Relaxed surfaces of NiGeO3 (C2/c)

Miller indices refer to the conventional cell with roughly a = 9.5 Å, b = 8.9 Å, c = 5.1 Å, beta = 100.8°. A slab's termination, or an adsorbate's site, needn't be the most stable one. Unless it was free, the lattice is the bulk crystal's, which may come from another functional.

A (110) slab (16 Ge, 16 Ni and 48 O atoms), relaxed in r2SCAN+U:
80
Lattice="5.1475 0 0 1.7637 12.9217 0 0 0 26.5622" pbc="T T F"
O 1.534 5.197 6.993
O 2.416 11.658 6.993
Ni 1.316 0.417 7.591
O 2.111 2.302 7.639
Ni 2.197 6.877 7.59
O 2.992 8.763 7.639
Ge 1.424 3.858 8.039
Ge 2.306 10.319 8.039
O 3.911 6.36 8.324
O 4.794 12.821 8.324
O 4.835 3.589 8.577
O 5.717 10.05 8.577
Ni 3.741 1.703 8.704
Ni 4.622 8.163 8.704
O 0.316 0.828 9.243
O 1.197 7.288 9.243
Ge 3.989 4.978 9.37
Ge 4.871 11.439 9.37
O 2.304 4.352 9.587
O 3.185 10.812 9.587
O 2.794 1.705 10.546
O 3.676 8.165 10.546
Ge 1.1 1.129 10.744
Ge 1.981 7.59 10.743
O 4.745 5.299 10.882
O 5.627 11.759 10.882
O 5.371 2.543 11.419
O 6.252 9.003 11.419
Ni 1.285 4.454 11.524
Ni 2.167 10.915 11.524
O 2.091 6.316 11.93
O 2.973 12.777 11.931
Ge 3.686 2.285 12.001
Ge 4.567 8.746 12.001
O 2.937 3.755 12.455
O 3.819 10.216 12.455
Ni 3.86 5.536 12.689
Ni 4.742 11.996 12.689
O 3.796 0.961 13.133
O 4.677 7.422 13.133
O 5.617 4.73 13.429
O 6.499 11.191 13.429
Ni 0.405 0.156 13.873
Ni 1.287 6.616 13.873
O 1.329 1.936 14.107
O 2.21 8.397 14.107
Ge 0.58 3.406 14.562
O 3.056 5.836 14.632
Ge 1.462 9.867 14.561
O 3.938 12.297 14.632
Ni 2.981 1.237 15.038
Ni 3.862 7.698 15.038
O 4.042 3.149 15.143
O 4.924 9.61 15.143
O 4.668 0.393 15.68
O 5.55 6.853 15.68
Ge 3.166 4.562 15.819
Ge 4.048 11.023 15.818
O 1.471 3.987 16.017
O 2.353 10.447 16.016
O 1.962 1.34 16.975
O 2.844 7.8 16.975
Ge 0.277 0.713 17.192
Ge 1.159 7.174 17.192
O 3.95 4.864 17.32
O 4.832 11.324 17.319
Ni 5.673 3.989 17.858
Ni 6.554 10.449 17.858
O 4.578 2.102 17.985
O 5.46 8.563 17.985
O 1.236 5.792 18.238
O 2.117 12.253 18.238
Ge 2.842 1.833 18.524
Ge 3.724 8.294 18.523
O 2.155 3.389 18.923
O 3.037 9.85 18.923
Ni 2.951 5.275 18.972
Ni 3.832 11.735 18.971
O 2.731 0.494 19.57
O 3.614 6.955 19.57

A (010) slab (16 Ge, 16 Ni and 48 O atoms), relaxed in r2SCAN+U:
80
Lattice="5.1475 0 0 1.7637 9.4052 0 0 0 31.6546" pbc="T T F"
O 1.072 3.483 7.041
O 3.266 5.922 7.041
Ni 4.742 4.703 7.363
Ge 1.986 2.782 8.294
Ge 2.351 6.624 8.294
O 2.227 1.061 8.415
O 2.11 8.345 8.415
O 3.702 3.385 8.536
O 5.782 6.02 8.536
Ni 3.861 0 8.58
O 1.151 3.387 9.817
O 3.186 6.018 9.817
Ni 1.287 0 9.951
O 4.698 1.11 10.007
Ge 4.596 2.865 10.023
Ge 4.889 6.54 10.023
O 4.787 8.296 10.007
Ni 2.169 4.703 11.232
O 2.189 1.094 11.428
O 3.842 3.599 11.37
O 5.643 5.806 11.37
O 2.148 8.312 11.428
Ni 3.861 0 11.587
Ge 1.44 1.863 12.762
O 1.352 3.61 12.801
Ni 4.742 4.703 12.815
O 2.985 5.795 12.801
Ge 2.897 7.542 12.762
O 4.888 1.301 12.992
O 4.597 8.104 12.992
O 2.315 1.299 14.235
O 2.022 8.106 14.235
O 3.926 3.613 14.422
Ni 2.169 4.703 14.407
O 5.559 5.792 14.422
Ge 4.011 1.866 14.462
Ge 5.474 7.539 14.462
Ni 1.287 0 15.673
O 4.757 1.109 15.805
O 1.272 3.594 15.85
O 3.065 5.812 15.85
O 4.728 8.296 15.805
Ni 4.742 4.703 15.982
Ni 3.861 0 17.247
O 2.104 1.089 17.232
Ge 2.019 2.837 17.193
Ge 2.319 6.568 17.193
O 2.234 8.316 17.232
O 3.714 3.404 17.419
O 5.77 6.001 17.419
O 1.141 3.402 18.663
O 3.196 6.003 18.663
Ni 1.287 0 18.84
O 4.677 1.093 18.854
Ge 4.589 2.84 18.892
Ge 4.896 6.565 18.892
O 4.808 8.313 18.854
Ni 2.169 4.703 20.067
O 3.84 3.609 20.226
O 5.645 5.796 20.226
O 2.188 1.104 20.284
O 2.15 8.302 20.284
Ni 3.861 0 20.423
Ge 1.434 1.837 21.632
O 1.331 3.593 21.648
O 3.006 5.812 21.648
Ge 2.904 7.568 21.632
Ni 4.742 4.703 21.704
O 4.878 1.315 21.838
O 4.607 8.09 21.838
O 2.327 1.317 23.119
Ni 2.169 4.703 23.074
O 2.01 8.088 23.119
O 3.802 3.642 23.24
O 5.683 5.763 23.24
Ge 4.043 1.921 23.361
Ge 5.441 7.485 23.361
Ni 1.287 0 24.292
O 4.958 1.219 24.614
O 4.527 8.186 24.614

A (22-1) slab (32 Ge, 32 Ni and 96 O atoms), relaxed in r2SCAN+U:
160
Lattice="12.698 0 0 -5.7813 11.69 0 0 0 25.318" pbc="T T F"
O 7.042 3.278 7.202
O 4.152 9.123 7.202
O 5.225 0.857 7.308
O 2.335 6.702 7.308
O 9.356 1.472 7.465
O 6.465 7.317 7.465
Ni 8.948 3.365 7.775
Ni 6.057 9.21 7.775
O 8.723 5.379 7.851
O 5.833 11.224 7.851
Ge 6.055 2.235 8.045
O -1.735 3.865 7.977
Ge 3.164 8.08 8.045
O -4.625 9.71 7.977
O 0.661 1.999 8.163
O -2.23 7.844 8.163
Ni -2.131 5.808 8.266
Ni -5.022 11.653 8.266
Ge 10.216 0.393 8.458
Ge 7.325 6.238 8.458
O 2.805 0.336 8.642
O 2.527 4.34 8.561
Ge 1.595 5.764 8.582
O -0.085 6.181 8.642
O -0.363 10.185 8.561
Ge -1.295 11.609 8.582
Ni 2.538 2.391 8.652
Ni -0.352 8.236 8.652
Ge -0.725 2.798 8.868
O 4.605 2.849 8.935
Ge -3.616 8.643 8.868
O 1.715 8.694 8.935
Ni 4.439 4.887 9.002
Ni 1.549 10.732 9.002
O 6.964 1.203 9.291
O 4.074 7.048 9.291
O 6.31 5.159 9.41
O 3.42 11.004 9.41
O 11.025 1.558 9.74
O 8.134 7.403 9.74
O 8.72 3.362 9.964
O 5.83 9.207 9.964
O 0.036 3.782 10.255
O -2.258 5.687 10.262
O -2.854 9.627 10.255
O -5.148 11.532 10.262
O 4.609 0.353 10.564
O 1.718 6.198 10.564
Ni 2.513 0.022 10.677
O 2.346 2.084 10.671
Ge 7.699 2.071 10.662
Ni -0.378 5.867 10.677
O -0.545 7.929 10.671
Ge 4.809 7.916 10.662
Ni 4.367 2.493 10.948
Ni 1.476 8.338 10.948
O 4.095 4.545 10.972
Ge 9.368 4.607 11.036
O 1.204 10.391 10.972
Ge 6.478 10.452 11.036
Ge 0.963 2.837 11.448
O 6.315 2.831 11.439
Ni 6.108 4.945 11.389
Ge -1.928 8.682 11.448
O 3.424 8.676 11.439
Ni 3.218 10.79 11.389
O 8.731 1.088 11.615
O 5.84 6.933 11.614
Ge 2.757 5.328 11.74
Ge -0.133 11.173 11.739
Ni 10.687 1.532 11.825
Ni 7.796 7.377 11.825
O 8.05 5.338 11.899
O 5.16 11.183 11.899
O 10.434 3.691 12.215
O 7.543 9.536 12.215
O -0.097 1.898 12.399
O -2.988 7.743 12.399
O 1.682 4.127 12.508
O -1.208 9.972 12.508
O -0.547 5.821 12.81
O -3.438 11.666 12.81
O 4.123 2.205 12.919
O 1.233 8.05 12.919
O 6.291 0.412 13.103
O 3.4 6.257 13.103
O 5.783 4.61 13.419
O 2.892 10.455 13.419
Ni 6.037 2.571 13.493
Ni 3.147 8.416 13.493
Ge -1.622 4.619 13.578
Ge -4.513 10.465 13.579
O 7.993 3.015 13.704
O 5.103 8.86 13.703
Ge 3.063 1.266 13.87
O 10.409 1.272 13.879
Ni 7.725 5.003 13.929
Ge 0.173 7.111 13.87
O 7.519 7.117 13.879
Ni 4.834 10.848 13.929
Ge 4.465 5.341 14.282
O 9.739 5.402 14.346
Ge 1.574 11.186 14.282
O 6.848 11.247 14.346
Ni -0.34 1.609 14.37
Ni -3.231 7.454 14.37
O 1.68 2.019 14.647
Ni 1.513 4.081 14.641
O -1.211 7.864 14.647
Ni -1.377 9.926 14.641
Ge 9.025 2.032 14.656
Ge 6.134 7.877 14.656
O -0.583 3.749 14.754
O -3.473 9.594 14.754
O 3.99 0.32 15.063
O 3.393 4.26 15.056
O 1.099 6.165 15.063
O 0.502 10.105 15.056
O 8.004 0.741 15.354
O 5.113 6.586 15.354
O 5.699 2.545 15.578
O 2.808 8.39 15.578
O 7.523 4.789 15.908
O 4.633 10.634 15.908
O 9.76 2.9 16.027
O 6.869 8.745 16.027
Ni 9.394 5.061 16.316
Ni 6.504 10.906 16.316
O -0.579 1.254 16.383
Ge 4.752 1.305 16.45
O -3.47 7.099 16.383
Ge 1.861 7.15 16.45
Ni 1.488 1.712 16.666
O 1.221 3.767 16.676
Ge -0.46 4.184 16.736
Ni -1.403 7.557 16.666
O -1.67 9.612 16.676
Ge -3.351 10.029 16.736
O -1.392 5.608 16.757
O -4.282 11.453 16.757
Ge 6.508 3.71 16.86
Ge 3.618 9.555 16.86
Ni 3.266 4.14 17.052
Ni 0.376 9.985 17.052
O 3.365 2.104 17.155
O 0.474 7.949 17.155
O 5.761 0.238 17.341
Ge 10.669 1.867 17.273
O 2.87 6.082 17.341
Ge 7.778 7.712 17.273
Ni 7.776 0.738 17.543
O 5.11 4.568 17.467
Ni 4.885 6.583 17.543
O 2.219 10.413 17.467
O 7.368 2.631 17.853
O 4.477 8.476 17.853
O -1.199 3.245 18.01
O -4.09 9.09 18.01
O 9.682 0.825 18.116
O 6.791 6.67 18.116

A (11-1) slab (24 Ge, 24 Ni and 72 O atoms), relaxed in r2SCAN+U:
120
Lattice="9.9954 0 0 1.7426 10.0981 0 0 0 26.9809" pbc="T T F"
O 4.345 1.306 7.426
O 10.214 6.355 7.426
O 1.881 0.332 7.622
O 7.75 5.381 7.622
Ni 1.36 2.159 7.975
Ni 7.229 7.208 7.975
O 0.781 3.98 8.057
O 5.302 4.143 8.084
O 6.65 9.03 8.057
O 11.171 9.192 8.084
Ge 9.336 4.935 8.171
Ge 5.21 9.984 8.171
Ge 4.56 2.683 8.45
Ge 10.429 7.732 8.45
O 8.235 3.121 8.811
O 4.108 8.17 8.811
O 2.886 2.97 9.001
O 8.755 8.019 9.001
Ni 6.822 4.564 9.205
Ni 2.188 4.857 9.235
Ni 2.696 9.613 9.205
Ni 8.057 9.906 9.235
O 0.471 1.475 9.631
O 6.34 6.524 9.631
O 5.505 1.819 9.772
O 1.378 6.868 9.772
Ge 8.774 1.912 9.937
Ge 4.648 6.961 9.937
O 3.143 0.303 10.09
O 9.012 5.352 10.09
O 7.864 0.482 10.253
O 3.738 5.531 10.253
Ni 2.167 2.129 10.685
Ni 8.036 7.178 10.685
O 1.448 4.079 10.952
O 7.317 9.128 10.952
O 6.284 4.067 11.27
O 2.157 9.117 11.27
Ge 5.473 2.468 11.422
Ge 9.775 4.377 11.358
Ge 1.346 7.517 11.422
Ge 5.648 9.426 11.358
O 8.91 2.843 11.542
O 4.784 7.892 11.542
O 3.788 2.779 11.804
O 9.657 7.828 11.804
Ni 3.074 4.762 12.037
Ni 8.943 9.811 12.037
O 1.488 1.424 12.417
O 7.357 6.473 12.417
O 6.426 1.522 12.492
O 2.3 6.571 12.492
Ge 0.457 0.087 12.699
Ge 6.326 5.136 12.699
O 3.93 0.067 12.984
O 9.799 5.117 12.984
O 8.796 0.349 13.178
O 4.67 5.398 13.178
Ni 8.049 2.256 13.422
Ni 3.922 7.305 13.422
Ni 3.048 1.988 13.559
Ni 8.917 7.037 13.559
O 2.3 3.894 13.803
O 8.169 8.943 13.803
O 7.167 4.176 13.997
O 3.041 9.225 13.997
Ge 10.64 4.157 14.282
Ge 6.514 9.206 14.282
O 4.671 2.722 14.489
O 10.54 7.771 14.489
O 9.609 2.82 14.564
O 5.483 7.869 14.564
Ni 3.896 4.531 14.944
Ni 9.765 9.58 14.944
O 7.309 1.465 15.177
O 3.182 6.514 15.177
O 2.186 1.401 15.439
O 8.055 6.45 15.439
Ge 5.624 1.776 15.559
Ge 7.191 4.916 15.623
Ge 1.498 6.825 15.559
Ge 3.065 9.965 15.623
O 4.813 0.176 15.711
O 10.682 5.225 15.711
O 9.649 0.165 16.028
O 5.522 5.214 16.028
Ni 8.93 2.114 16.296
Ni 4.804 7.163 16.296
O 3.233 3.762 16.728
O 9.102 8.811 16.728
O 7.954 3.941 16.891
O 3.828 8.99 16.891
Ge 2.323 2.331 17.044
Ge 8.192 7.38 17.044
O 5.592 2.425 17.208
O 1.466 7.474 17.208
O 0.631 2.769 17.35
O 6.5 7.818 17.35
Ni 4.782 4.436 17.746
Ni 10.651 9.485 17.746
Ni 10.143 4.729 17.776
Ni 6.017 9.778 17.776
O 8.211 1.274 17.98
O 4.085 6.323 17.98
O 2.862 1.123 18.17
O 8.731 6.172 18.17
Ge 6.537 1.561 18.531
Ge 2.411 6.61 18.531
Ge 7.63 4.358 18.81
Ge 3.503 9.407 18.81
O 5.794 0.101 18.897
O 0.32 0.263 18.924
O 1.668 5.15 18.897
O 6.189 5.312 18.924
Ni 9.737 2.085 19.006
Ni 5.61 7.134 19.006
O 9.216 3.912 19.359
O 5.09 8.961 19.359
O 6.752 2.938 19.555
O 2.625 7.987 19.555
